Relaxed point defects in Dy2O3 (Ia-3)

Each is one defect in a periodic cell, named by the atoms that it adds and removes. Nearby atoms may have rearranged, and its site needn't be the most stable one. Unless it was free, the lattice is the bulk crystal's, which may come from another functional.

Ta in place of one Dy atom (Dy31O48Ta), loosely relaxed in r2SCAN:
80
Lattice="0 0 -10.5978 0 10.5978 0 10.5978 0 0" pbc="T T T"
Dy 0.068 0.094 -10.57
Dy 7.95 7.619 -10.588
Dy 2.687 8.31 -10.589
Dy 2.554 2.938 -10.509
O 3.892 1.344 -9.615
O 6.787 3.936 -9.558
O 1.498 6.735 -9.55
O 9.173 9.243 -9.561
O 9.517 1.52 -9.243
O 0.97 3.923 -9.226
O 6.298 6.834 -9.237
O 6.702 1.047 -9.114
O 3.905 4.22 -9.097
O 9.214 6.375 -9.085
O 4.117 9.327 -9.117
O 1.473 9.651 -8.978
Dy 5.332 2.653 -8.329
Dy 0.01 7.946 -8.28
Ta 2.754 0.369 -8.25
Dy 8.319 10.596 -7.96
Dy 2.29 5.304 -7.948
Dy 7.6 5.312 -7.949
Dy 0.08 2.591 -7.678
Dy 5.228 8.003 -7.576
O 4.054 1.341 -6.919
O 1.457 0.866 -6.834
O 9.222 4.242 -6.826
O 3.914 6.306 -6.799
O 6.697 9.555 -6.826
O 6.318 3.745 -6.676
O 1.028 6.767 -6.669
O 9.557 9.082 -6.673
O 9.17 1.352 -6.358
O 1.5 3.869 -6.361
O 6.768 6.669 -6.35
O 3.962 9.052 -6.08
Dy 2.664 2.269 -5.317
Dy 7.977 2.966 -5.325
Dy 5.291 5.28 -5.306
Dy 10.591 5.269 -5.316
Dy 2.657 7.558 -5.267
Dy 7.948 8.273 -5.311
Dy 0.008 10.537 -5.287
Dy 5.299 10.549 -5.346
O 6.822 1.364 -4.264
O 3.798 3.88 -4.272
O 9.109 6.663 -4.263
O 1.489 9.186 -4.218
O 1.06 1.485 -3.988
O 3.948 1.038 -3.863
O 9.548 3.791 -3.943
O 4.263 6.718 -3.892
O 6.366 9.107 -3.936
O 6.675 4.237 -3.819
O 1.356 6.293 -3.765
O 9.242 9.536 -3.809
Dy 5.308 2.633 -2.994
Dy 0.011 7.931 -2.969
Dy 7.632 0 -2.668
Dy 8.279 5.297 -2.664
Dy 2.345 10.577 -2.676
Dy 2.997 5.251 -2.624
Dy 0.014 2.656 -2.342
Dy 5.313 7.927 -2.335
O 9.259 1.057 -1.495
O 1.365 4.238 -1.464
O 6.665 6.333 -1.492
O 3.964 9.542 -1.492
O 6.362 1.476 -1.379
O 4.253 3.773 -1.361
O 9.521 6.814 -1.377
O 1.079 9.104 -1.316
O 1.525 1.376 -1.151
O 9.11 3.941 -1.066
O 6.822 9.214 -1.059
O 3.797 6.682 -1.026
Dy 7.96 2.325 -0.023
Dy 5.275 5.288 -0.001
Dy 10.591 5.338 -0.022
Dy 5.371 10.568 -0.002

Ta in place of one Dy atom (Dy31O48Ta, charge -2), relaxed in r2SCAN:
80
Lattice="0 0 -10.5978 0 10.5978 0 10.5978 0 0" pbc="T T T"
Dy 7.947 7.648 -10.57
Dy 2.694 8.316 -10.578
Dy 5.35 10.542 -10.577
Dy 0.138 0.159 -10.496
Dy 2.492 2.942 -10.425
O 3.853 1.312 -9.682
O 6.759 3.93 -9.562
O 1.499 6.732 -9.549
O 9.158 9.272 -9.536
O 4.305 9.089 -9.261
O 9.453 1.548 -9.227
O 0.878 3.981 -9.215
O 3.901 4.337 -9.166
O 6.343 6.794 -9.234
O 6.652 1.063 -9.095
O 9.218 6.408 -9.077
O 1.493 9.622 -9.033
Dy 5.215 2.662 -8.312
Dy 0.039 7.996 -8.285
Ta 2.642 0.575 -8.239
Dy 8.291 0.025 -7.955
Dy 7.595 5.299 -7.967
Dy 2.273 5.263 -7.928
Dy 0.157 2.569 -7.705
Dy 5.229 7.981 -7.592
O 4.198 1.294 -6.828
O 9.189 4.267 -6.809
O 3.898 6.279 -6.788
O 6.696 9.536 -6.829
O 1.411 0.804 -6.741
O 6.289 3.756 -6.685
O 1.021 6.789 -6.669
O 9.551 9.1 -6.659
O 9.153 1.364 -6.348
O 1.42 3.928 -6.255
O 6.784 6.65 -6.342
O 3.969 9.022 -6.086
Dy 2.671 2.291 -5.395
Dy 5.279 10.554 -5.361
Dy 7.966 2.978 -5.34
Dy 5.287 5.285 -5.304
Dy 10.547 5.298 -5.321
Dy 2.643 7.563 -5.269
Dy 7.936 8.278 -5.31
Dy 10.573 10.569 -5.253
O 6.82 1.367 -4.267
O 3.796 3.887 -4.292
O 9.082 6.689 -4.233
O 1.479 9.2 -4.221
O 1.05 1.518 -3.989
O 3.934 1.046 -3.869
O 9.517 3.811 -3.938
O 4.25 6.722 -3.895
O 6.374 9.093 -3.926
O 6.662 4.243 -3.812
O 1.336 6.314 -3.754
O 9.226 9.538 -3.786
Dy 5.286 2.626 -2.999
Dy 0.008 7.962 -2.947
Dy 2.329 0.013 -2.679
Dy 7.626 0.016 -2.651
Dy 8.262 5.315 -2.656
Dy 2.981 5.241 -2.623
Dy 0.002 2.673 -2.341
Dy 5.299 7.942 -2.337
O 9.243 1.099 -1.504
O 1.341 4.268 -1.452
O 6.665 6.365 -1.505
O 3.957 9.56 -1.528
O 6.351 1.48 -1.387
O 4.254 3.782 -1.389
O 9.505 6.846 -1.37
O 1.077 9.14 -1.331
O 1.514 1.42 -1.187
O 9.082 3.971 -1.055
O 3.785 6.678 -1.061
O 6.825 9.223 -1.067
Dy 7.929 2.332 -0.013
Dy 5.273 5.292 -0.024
Dy 10.58 5.378 -0.02

Ta in place of one Dy atom (Dy31O48Ta, charge -1, atomic moments summing to 0.7 μB), loosely relaxed in r2SCAN:
80
Lattice="0 0 -10.5978 0 10.5978 0 10.5978 0 0" pbc="T T T"
Dy 7.951 7.621 -10.585
Dy 2.683 8.316 -10.574
Dy 5.367 10.558 -10.591
Dy 0.13 0.12 -10.516
Dy 2.531 2.916 -10.467
O 3.92 1.354 -9.68
O 6.784 3.934 -9.561
O 1.497 6.718 -9.56
O 9.154 9.247 -9.551
O 9.498 1.527 -9.233
O 0.935 3.943 -9.22
O 6.301 6.832 -9.237
O 6.697 1.047 -9.106
O 3.901 4.248 -9.105
O 9.21 6.373 -9.095
O 4.143 9.311 -9.126
O 1.445 9.579 -9.002
Ta 2.705 0.441 -8.275
Dy 5.297 2.643 -8.327
Dy 0.014 7.957 -8.284
Dy 8.316 0.002 -7.958
Dy 7.599 5.308 -7.957
Dy 2.28 5.299 -7.95
Dy 0.122 2.568 -7.69
Dy 5.221 8.008 -7.58
O 4.141 1.355 -6.859
O 1.446 0.823 -6.8
O 9.22 4.249 -6.826
O 3.908 6.302 -6.799
O 6.697 9.548 -6.828
O 6.321 3.755 -6.683
O 1.028 6.77 -6.668
O 9.554 9.081 -6.667
O 9.172 1.352 -6.352
O 1.495 3.879 -6.34
O 6.769 6.665 -6.349
O 3.965 9.047 -6.075
Dy 5.295 10.561 -5.355
Dy 2.678 2.26 -5.343
Dy 7.98 2.97 -5.334
Dy 5.29 5.277 -5.311
Dy 10.587 5.269 -5.32
Dy 2.657 7.558 -5.266
Dy 7.944 8.271 -5.311
Dy 0.002 10.539 -5.278
O 6.83 1.365 -4.265
O 3.8 3.877 -4.277
O 9.106 6.664 -4.26
O 1.489 9.184 -4.219
O 1.062 1.486 -3.994
O 3.951 1.039 -3.855
O 9.544 3.792 -3.947
O 4.261 6.714 -3.893
O 6.373 9.098 -3.932
O 6.674 4.24 -3.822
O 1.355 6.293 -3.763
O 9.24 9.528 -3.799
Dy 5.309 2.631 -2.992
Dy 0.016 7.937 -2.964
Dy 7.636 0.002 -2.658
Dy 8.278 5.296 -2.665
Dy 2.345 10.58 -2.676
Dy 2.998 5.241 -2.617
Dy 0.013 2.65 -2.343
Dy 5.308 7.93 -2.333
O 9.26 1.067 -1.495
O 1.359 4.24 -1.463
O 6.665 6.334 -1.5
O 3.965 9.54 -1.496
O 6.367 1.475 -1.383
O 4.264 3.777 -1.37
O 9.517 6.821 -1.382
O 1.086 9.111 -1.323
O 1.526 1.388 -1.182
O 9.102 3.944 -1.069
O 6.828 9.206 -1.07
O 3.796 6.677 -1.03
Dy 7.958 2.32 -0.022
Dy 5.273 5.283 -0.006
Dy 10.588 5.342 -0.027

Ta in place of one Dy atom (Dy31O48Ta, charge +1, atomic moments summing to 0.8 μB), relaxed in r2SCAN:
80
Lattice="0 0 -10.5978 0 10.5978 0 10.5978 0 0" pbc="T T T"
Dy 0.028 0.035 -10.585
Dy 2.613 3.001 -10.595
Dy 7.959 7.617 -10.593
Dy 5.307 10.587 -10.589
O 9.154 9.239 -9.554
O 6.786 3.925 -9.547
O 1.498 6.693 -9.55
O 3.604 1.275 -9.4
O 9.549 1.503 -9.221
O 1.032 3.822 -9.23
O 6.323 6.816 -9.229
O 4.213 9.165 -9.188
O 6.653 1.05 -9.105
O 3.921 4.22 -9.102
O 9.224 6.367 -9.089
O 1.516 9.631 -9.007
Dy 5.294 2.643 -8.269
Dy 0.026 7.959 -8.287
Dy 8.298 -0.001 -7.951
Dy 2.307 5.299 -7.951
Dy 7.607 5.299 -7.951
Ta 3.043 10.597 -7.949
Dy 0.026 2.639 -7.615
Dy 5.294 7.954 -7.634
O 1.517 0.969 -6.894
O 9.224 4.232 -6.812
O 3.921 6.377 -6.8
O 6.652 9.547 -6.796
O 4.214 1.432 -6.714
O 6.324 3.78 -6.673
O 1.032 6.777 -6.672
O 9.55 9.096 -6.679
O 3.604 9.321 -6.501
O 1.498 3.906 -6.353
O 6.786 6.672 -6.355
O 9.153 1.36 -6.347
Dy 5.308 0.012 -5.312
Dy 2.661 2.3 -5.304
Dy 7.961 2.983 -5.306
Dy 5.298 5.307 -5.301
Dy 10.588 5.287 -5.302
Dy 2.613 7.595 -5.306
Dy 7.95 8.283 -5.303
Dy 0.027 10.564 -5.316
O 6.78 1.357 -4.283
O 3.804 3.923 -4.262
O 9.105 6.672 -4.253
O 1.509 9.215 -4.239
O 1.049 1.491 -3.963
O 9.547 3.797 -3.931
O 4.245 6.809 -3.938
O 6.335 9.107 -3.933
O 3.933 1.036 -3.822
O 6.671 4.248 -3.815
O 1.373 6.342 -3.816
O 9.239 9.564 -3.82
Dy 5.296 2.652 -2.997
Dy -0.001 7.949 -2.983
Dy 2.312 0 -2.652
Dy 7.607 0.001 -2.652
Dy 2.992 5.3 -2.651
Dy 8.285 5.298 -2.651
Dy 10.596 2.649 -2.32
Dy 5.295 7.947 -2.306
O 9.239 1.033 -1.482
O 1.372 4.255 -1.489
O 6.672 6.351 -1.49
O 3.933 9.564 -1.483
O 6.334 1.491 -1.371
O 4.244 3.789 -1.366
O 9.546 6.801 -1.372
O 1.048 9.108 -1.341
O 1.509 1.383 -1.066
O 9.105 3.926 -1.049
O 3.805 6.676 -1.04
O 6.78 9.241 -1.021
Dy 7.95 2.314 -0.001
Dy 5.298 5.29 -0.004
Dy 10.589 5.312 -0.002
Dy 2.661 8.299 -0.001

Ta in place of one Dy atom (Dy63O96Ta, charge +2), relaxed in r2SCAN:
160
Lattice="-10.5978 -10.5978 0 -10.5978 0 -10.5978 0 -10.5978 -10.5978" pbc="T T T"
O -12.024 -11.965 -20.141
O -14.845 -14.407 -19.822
O -17.276 -16.991 -19.704
Dy -13.587 -15.897 -18.544
Dy -12.896 -10.598 -18.546
Dy -15.898 -13.248 -18.207
Dy -10.595 -7.936 -18.228
O -9.061 -9.694 -17.549
O -17.019 -19.86 -17.384
O -17.269 -14.862 -17.396
O -14.514 -11.648 -17.395
O -14.89 -17.434 -17.26
O -11.637 -12.101 -17.266
O -19.699 -17.319 -16.963
O -12.024 -9.231 -16.951
O -14.401 -14.541 -16.938
Dy -13.243 -18.213 -15.894
Dy -15.9 -15.891 -15.89
Dy -18.55 -13.591 -15.9
Dy -13.252 -12.916 -15.898
Dy -10.594 -10.641 -15.893
Dy -7.929 -8.301 -15.901
Dy -10.593 -5.305 -15.897
O -14.423 -19.844 -14.876
O -17.403 -17.289 -14.866
O -9.081 -11.97 -14.853
O -14.387 -9.227 -14.855
O -12.091 -14.526 -14.847
O -9.538 -9.095 -14.587
O -11.648 -17.402 -14.521
O -16.945 -14.407 -14.521
O -14.839 -12.095 -14.517
O -11.643 -6.797 -14.534
O -14.531 -16.955 -14.398
O -19.826 -14.859 -14.403
O -9.218 -14.849 -14.41
O -11.949 -11.631 -14.415
O -6.665 -9.557 -14.437
Dy -15.897 -18.545 -13.582
Dy -10.596 -13.253 -13.582
Dy -13.582 -10.59 -13.257
Dy -18.209 -15.897 -13.247
Dy -12.912 -15.897 -13.247
Dy -8.281 -10.599 -13.241
Dy -2.984 -10.606 -13.238
Dy -12.903 -5.299 -13.247
Dy -10.596 -18.541 -12.913
Dy -5.298 -13.253 -12.895
Dy -15.897 -13.248 -12.913
Dy -10.594 -7.944 -12.918
O -11.949 -20.162 -12.08
O -9.218 -16.944 -12.084
O -14.531 -14.839 -12.098
O -17.263 -11.638 -12.058
O -6.664 -11.636 -12.099
O -11.972 -9.545 -12.101
O -9.228 -6.337 -12.091
O -11.648 -14.392 -11.973
O -9.549 -12.086 -11.977
O -14.868 -9.102 -11.96
O -4.241 -9.1 -11.978
O -6.347 -6.789 -11.974
O -11.643 -3.801 -11.961
O -20.136 -12.101 -11.909
O -9.101 -9.218 -11.664
O -12.091 -17.268 -11.648
O -17.403 -14.505 -11.629
O -6.79 -14.529 -11.642
O -3.789 -11.969 -11.64
O -14.422 -11.949 -11.619
O -12.084 -6.669 -11.64
Dy -10.594 -21.153 -10.602
Dy -7.986 -18.188 -10.606
Dy -10.609 -15.881 -10.602
Dy -13.243 -13.581 -10.601
Dy -18.526 -12.895 -10.594
Dy -7.948 -12.902 -10.597
Dy -15.866 -10.594 -10.623
Dy -10.595 -10.593 -10.6
Dy -5.297 -10.595 -10.591
Dy -13.236 -8.281 -10.601
Dy -2.654 -8.28 -10.597
Dy -7.952 -7.605 -10.595
Dy -15.893 -5.3 -10.599
Dy -10.593 -5.293 -10.598
Dy -5.302 -5.305 -10.605
Dy -13.238 -2.986 -10.591
O -9.101 -14.524 -9.554
O -12.098 -11.961 -9.558
O -6.793 -9.222 -9.555
O -3.803 -6.655 -9.558
O -14.411 -6.683 -9.538
O -9.101 -3.877 -9.531
O -17.577 -9.346 -9.366
O -9.566 -17.381 -9.238
O -14.89 -14.359 -9.235
O -6.34 -12.094 -9.228
O -11.656 -9.103 -9.223
O -1.039 -9.095 -9.229
O -9.552 -6.781 -9.221
O -11.984 -14.839 -9.11
O -17.019 -11.934 -9.111
O -9.226 -11.64 -9.106
O -14.559 -9.548 -9.105
O -3.916 -9.548 -9.099
O -6.67 -6.334 -9.098
O -11.96 -4.243 -9.074
O -9.061 -0.905 -8.947
Dy -10.598 -13.243 -8.292
Dy -15.884 -7.933 -8.279
Dy -5.3 -7.948 -8.289
Dy -10.595 -2.662 -8.267
Dy -8.29 -15.894 -7.953
Dy -2.989 -5.299 -7.951
Ta -18.18 -10.598 -7.949
Dy -12.911 -10.598 -7.949
Dy -7.605 -10.598 -7.949
Dy -8.29 -5.302 -7.944
Dy -10.598 -7.953 -7.605
Dy -5.286 -2.665 -7.618
O -14.559 -11.648 -6.792
O -9.227 -9.556 -6.792
O -11.984 -6.357 -6.787
O -1.362 -6.355 -6.824
O -6.678 -4.205 -6.791
O -9.552 -14.415 -6.676
O -11.657 -12.093 -6.674
O -6.339 -9.102 -6.669
O -4.247 -6.789 -6.673
O -9.566 -3.815 -6.659
O -6.979 -1.252 -6.531
O -3.812 -3.916 -6.359
O -6.793 -11.974 -6.342
O -12.098 -9.235 -6.339
O -9.101 -6.672 -6.343
Dy -13.236 -12.914 -5.297
Dy -15.866 -10.602 -5.274
Dy -10.595 -10.603 -5.297
Dy -5.297 -10.601 -5.306
Dy -7.948 -8.294 -5.3
Dy -2.64 -7.612 -5.306
Dy -10.609 -5.315 -5.295
Dy -5.295 -5.299 -5.299
Dy -7.985 -3.008 -5.291
O -6.789 -6.667 -4.255
O -1.486 -3.929 -4.257
O -9.101 -11.978 -4.234
O -9.549 -9.11 -3.921
O -6.35 -3.784 -3.937
O -4.271 -1.496 -3.937
O -11.972 -11.651 -3.796
O -6.664 -9.56 -3.799
O -3.921 -6.339 -3.814
Dy -10.594 -13.252 -2.979
Dy -5.297 -7.943 -3.002
Dy -8.282 -10.598 -2.656
Dy -7.601 -5.299 -2.65
O -3.921 -4.259 -1.485
O -6.35 -6.815 -1.362
O -9.081 -9.226 -1.044

Ta in place of one Dy atom (Dy31O48Ta, charge +2), loosely relaxed in HSE06:
80
Lattice="0 0 -10.5978 0 10.5978 0 10.5978 0 0" pbc="T T T"
Dy 7.961 7.612 -10.596
O 6.78 3.927 -9.543
O 1.492 6.73 -9.533
O 9.17 9.236 -9.547
O 3.622 1.248 -9.364
O 9.541 1.499 -9.225
O 1.033 3.833 -9.232
O 6.308 6.827 -9.228
O 6.649 1.057 -9.111
O 3.914 4.21 -9.109
O 9.214 6.368 -9.088
O 4.177 9.269 -9.109
O 1.542 9.702 -8.95
Dy 5.311 2.667 -8.291
Dy 10.595 7.939 -8.275
Ta 3.023 -0.001 -7.95
Dy 8.301 0 -7.951
Dy 2.298 5.299 -7.95
Dy 7.602 5.299 -7.951
Dy 10.595 2.66 -7.627
Dy 5.31 7.931 -7.611
O 1.543 0.899 -6.953
O 4.177 1.328 -6.793
O 9.214 4.23 -6.812
O 3.914 6.387 -6.792
O 6.649 9.541 -6.791
O 6.308 3.771 -6.673
O 1.032 6.765 -6.669
O 9.541 9.099 -6.677
O 3.621 9.348 -6.536
O 9.17 1.362 -6.354
O 1.492 3.868 -6.369
O 6.78 6.671 -6.359
Dy 2.666 2.285 -5.304
Dy 7.961 2.986 -5.306
Dy 5.297 5.307 -5.295
Dy 10.591 5.277 -5.298
Dy 2.605 7.582 -5.295
Dy 7.953 8.278 -5.298
Dy 0.002 10.548 -5.296
Dy 5.335 10.591 -5.28
O 6.781 1.355 -4.284
O 3.804 3.904 -4.273
O 9.119 6.672 -4.251
O 1.508 9.212 -4.234
O 1.064 1.487 -3.985
O 9.543 3.799 -3.931
O 4.241 6.802 -3.931
O 6.339 9.109 -3.927
O 3.936 1.034 -3.843
O 6.672 4.244 -3.819
O 1.38 6.341 -3.823
O 9.24 9.554 -3.818
Dy 5.299 2.657 -3.002
Dy 0.004 7.938 -2.977
Dy 2.317 0 -2.652
Dy 7.614 0 -2.651
Dy 2.997 5.299 -2.652
Dy 8.289 5.299 -2.652
Dy 0.004 2.661 -2.327
Dy 5.298 7.942 -2.302
O 9.24 1.044 -1.487
O 1.38 4.258 -1.479
O 6.672 6.354 -1.484
O 3.936 9.564 -1.461
O 6.338 1.489 -1.377
O 4.24 3.797 -1.372
O 9.543 6.798 -1.373
O 1.064 9.11 -1.319
O 1.508 1.386 -1.069
O 9.119 3.926 -1.053
O 3.804 6.693 -1.031
O 6.781 9.243 -1.02
Dy 0.002 0.05 -0.008
Dy 5.334 0.007 -0.024
Dy 7.953 2.319 -0.006
Dy 2.605 3.016 -0.008
Dy 5.298 5.291 -0.009
Dy 10.59 5.321 -0.005
Dy 2.667 8.313 0

Ta in place of one Dy atom (Dy31O48Ta, charge +1, atomic moments summing to 0.8 μB), loosely relaxed in HSE06:
80
Lattice="0 0 -10.5978 0 10.5978 0 10.5978 0 0" pbc="T T T"
Dy 0.019 0.034 -10.591
Dy 7.957 7.61 -10.592
Dy 2.662 8.305 -10.59
Dy 5.314 10.583 -10.589
O 9.155 9.234 -9.551
O 6.785 3.924 -9.545
O 1.492 6.698 -9.544
O 3.608 1.271 -9.397
O 9.546 1.497 -9.221
O 1.038 3.822 -9.228
O 6.323 6.809 -9.222
O 4.217 9.17 -9.179
O 6.656 1.052 -9.11
O 3.918 4.213 -9.105
O 9.222 6.367 -9.096
O 1.508 9.63 -9.016
Dy 5.301 2.642 -8.275
Dy 0.021 7.957 -8.286
Ta 3.03 0 -7.95
Dy 8.303 0.001 -7.951
Dy 2.303 5.299 -7.95
Dy 7.607 5.299 -7.951
Dy 0.019 2.641 -7.615
Dy 5.3 7.956 -7.625
O 1.509 0.971 -6.886
O 9.222 4.232 -6.804
O 3.918 6.384 -6.796
O 6.657 9.546 -6.793
O 4.217 1.428 -6.722
O 6.321 3.791 -6.679
O 1.037 6.776 -6.673
O 9.544 9.101 -6.681
O 3.607 9.328 -6.506
O 1.493 3.899 -6.358
O 6.785 6.674 -6.357
O 9.156 1.364 -6.35
Dy 5.315 0.016 -5.312
Dy 2.662 2.291 -5.31
Dy 7.955 2.988 -5.313
Dy 5.299 5.312 -5.299
Dy 10.591 5.288 -5.302
Dy 2.615 7.593 -5.301
Dy 7.946 8.29 -5.3
Dy 0.02 10.563 -5.313
O 6.78 1.361 -4.28
O 3.809 3.918 -4.264
O 9.111 6.676 -4.253
O 1.502 9.213 -4.234
O 1.053 1.483 -3.963
O 9.543 3.802 -3.932
O 4.243 6.804 -3.931
O 6.335 9.113 -3.928
O 3.932 1.038 -3.831
O 6.676 4.247 -3.818
O 1.376 6.346 -3.819
O 9.236 9.559 -3.821
Dy 5.298 2.651 -3.002
Dy 10.595 7.947 -2.983
Dy 2.315 0.001 -2.652
Dy 2.995 5.297 -2.652
Dy 8.291 5.301 -2.652
Dy 7.603 10.596 -2.651
Dy 0 2.652 -2.321
Dy 5.299 7.946 -2.302
O 9.235 1.04 -1.485
O 1.376 4.254 -1.484
O 6.675 6.35 -1.485
O 3.931 9.559 -1.472
O 6.336 1.486 -1.375
O 4.244 3.795 -1.371
O 9.546 6.795 -1.372
O 1.054 9.113 -1.342
O 1.501 1.385 -1.069
O 9.111 3.921 -1.053
O 3.808 6.68 -1.041
O 6.778 9.237 -1.021
Dy 7.948 2.308 -0.001
Dy 2.615 3.005 -0.003
Dy 5.299 5.288 -0.003
Dy 10.59 5.309 0

Ta in place of one Dy atom (Dy31O48Ta), relaxed in HSE06:
80
Lattice="0 0 -10.5978 0 10.5978 0 10.5978 0 0" pbc="T T T"
Dy 0.062 0.098 -10.574
Dy 7.95 7.612 -10.59
Dy 2.69 8.319 -10.588
Dy 2.549 2.945 -10.511
O 3.886 1.348 -9.617
O 6.782 3.933 -9.557
O 9.177 9.241 -9.556
O 1.495 6.741 -9.545
O 9.511 1.514 -9.243
O 0.967 3.923 -9.226
O 6.302 6.823 -9.235
O 6.701 1.054 -9.12
O 3.899 4.218 -9.109
O 9.211 6.376 -9.091
O 4.126 9.328 -9.122
O 1.477 9.667 -8.983
Dy 5.326 2.657 -8.337
Dy 0.01 7.945 -8.282
Ta 2.76 0.373 -8.244
Dy 8.317 10.596 -7.96
Dy 2.286 5.298 -7.949
Dy 7.596 5.311 -7.95
Dy 0.075 2.595 -7.679
Dy 5.234 7.997 -7.567
O 4.058 1.338 -6.919
O 1.462 0.871 -6.838
O 9.215 4.238 -6.819
O 3.909 6.302 -6.792
O 6.7 9.552 -6.813
O 6.316 3.751 -6.681
O 1.031 6.76 -6.672
O 9.554 9.089 -6.678
O 9.174 1.354 -6.364
O 1.491 3.864 -6.365
O 6.772 6.666 -6.348
O 3.976 9.04 -6.069
Dy 2.662 2.267 -5.32
Dy 7.973 2.969 -5.325
Dy 5.292 5.28 -5.305
Dy 10.59 5.268 -5.316
Dy 2.66 7.551 -5.266
Dy 7.951 8.275 -5.31
Dy 0.011 10.536 -5.292
Dy 5.301 10.538 -5.33
O 6.816 1.367 -4.258
O 3.802 3.877 -4.272
O 9.116 6.664 -4.26
O 1.486 9.182 -4.213
O 1.063 1.481 -3.99
O 3.941 1.042 -3.864
O 9.545 3.795 -3.943
O 4.265 6.719 -3.886
O 6.376 9.105 -3.924
O 6.679 4.236 -3.822
O 1.359 6.291 -3.774
O 9.243 9.534 -3.815
Dy 5.309 2.636 -3.001
Dy 0.011 7.928 -2.974
Dy 8.285 5.295 -2.664
Dy 2.335 10.58 -2.672
Dy 7.629 10.596 -2.666
Dy 3.003 5.253 -2.625
Dy 0.014 2.657 -2.34
Dy 5.313 7.928 -2.321
O 9.256 1.063 -1.493
O 1.366 4.238 -1.464
O 6.671 6.335 -1.49
O 3.959 9.543 -1.489
O 6.364 1.474 -1.384
O 4.253 3.784 -1.369
O 9.523 6.805 -1.381
O 1.082 9.111 -1.316
O 1.514 1.381 -1.15
O 9.115 3.937 -1.069
O 6.815 9.212 -1.056
O 3.803 6.687 -1.025
Dy 7.96 2.32 -0.024
Dy 5.277 5.291 -0.004
Dy 10.593 5.335 -0.022
Dy 5.366 10.573 -0.004

Ta in place of one Dy atom (Dy31O48Ta, charge -1, atomic moments summing to 0.7 μB), loosely relaxed in HSE06:
80
Lattice="0 0 -10.5978 0 10.5978 0 10.5978 0 0" pbc="T T T"
Dy 7.951 7.619 -10.587
Dy 2.681 8.319 -10.576
Dy 5.355 10.562 -10.588
Dy 0.126 0.12 -10.516
Dy 2.53 2.918 -10.47
O 3.905 1.352 -9.665
O 6.779 3.93 -9.558
O 1.495 6.72 -9.555
O 9.157 9.244 -9.547
O 9.491 1.519 -9.232
O 0.941 3.943 -9.219
O 6.308 6.819 -9.235
O 6.694 1.051 -9.112
O 3.895 4.238 -9.113
O 9.208 6.376 -9.102
O 4.157 9.287 -9.142
O 1.443 9.584 -9.02
Ta 2.713 0.424 -8.257
Dy 5.294 2.644 -8.328
Dy 0.016 7.96 -8.291
Dy 8.312 0 -7.962
Dy 2.279 5.296 -7.951
Dy 7.597 5.307 -7.956
Dy 0.118 2.568 -7.696
Dy 5.23 8.005 -7.576
O 1.456 0.836 -6.8
O 4.139 1.379 -6.844
O 9.215 4.25 -6.816
O 3.906 6.303 -6.793
O 6.699 9.549 -6.814
O 6.325 3.764 -6.687
O 1.032 6.764 -6.673
O 9.55 9.087 -6.673
O 9.174 1.354 -6.362
O 1.488 3.872 -6.351
O 6.772 6.666 -6.347
O 3.976 9.041 -6.07
Dy 2.676 2.266 -5.337
Dy 7.979 2.973 -5.336
Dy 5.293 5.278 -5.31
Dy 10.587 5.268 -5.322
Dy 2.66 7.553 -5.268
Dy 7.945 8.276 -5.308
Dy 0.006 10.541 -5.287
Dy 5.292 10.561 -5.349
O 6.824 1.369 -4.261
O 3.807 3.879 -4.273
O 9.112 6.665 -4.259
O 1.485 9.181 -4.217
O 1.063 1.481 -3.992
O 3.943 1.043 -3.854
O 9.543 3.798 -3.945
O 4.264 6.718 -3.889
O 6.378 9.101 -3.924
O 6.68 4.239 -3.826
O 1.359 6.294 -3.773
O 9.241 9.529 -3.809
Dy 5.31 2.633 -2.998
Dy 0.014 7.936 -2.97
Dy 7.632 0 -2.658
Dy 8.284 5.297 -2.664
Dy 2.335 10.582 -2.672
Dy 3.003 5.246 -2.617
Dy 0.011 2.649 -2.339
Dy 5.312 7.931 -2.322
O 9.255 1.071 -1.492
O 1.361 4.239 -1.464
O 6.671 6.335 -1.493
O 3.958 9.537 -1.494
O 6.367 1.469 -1.387
O 4.268 3.79 -1.379
O 9.519 6.811 -1.384
O 1.087 9.117 -1.328
O 1.516 1.39 -1.178
O 9.107 3.94 -1.072
O 6.818 9.207 -1.066
O 3.804 6.68 -1.03
Dy 7.956 2.313 -0.022
Dy 5.274 5.284 -0.005
Dy 10.591 5.337 -0.024
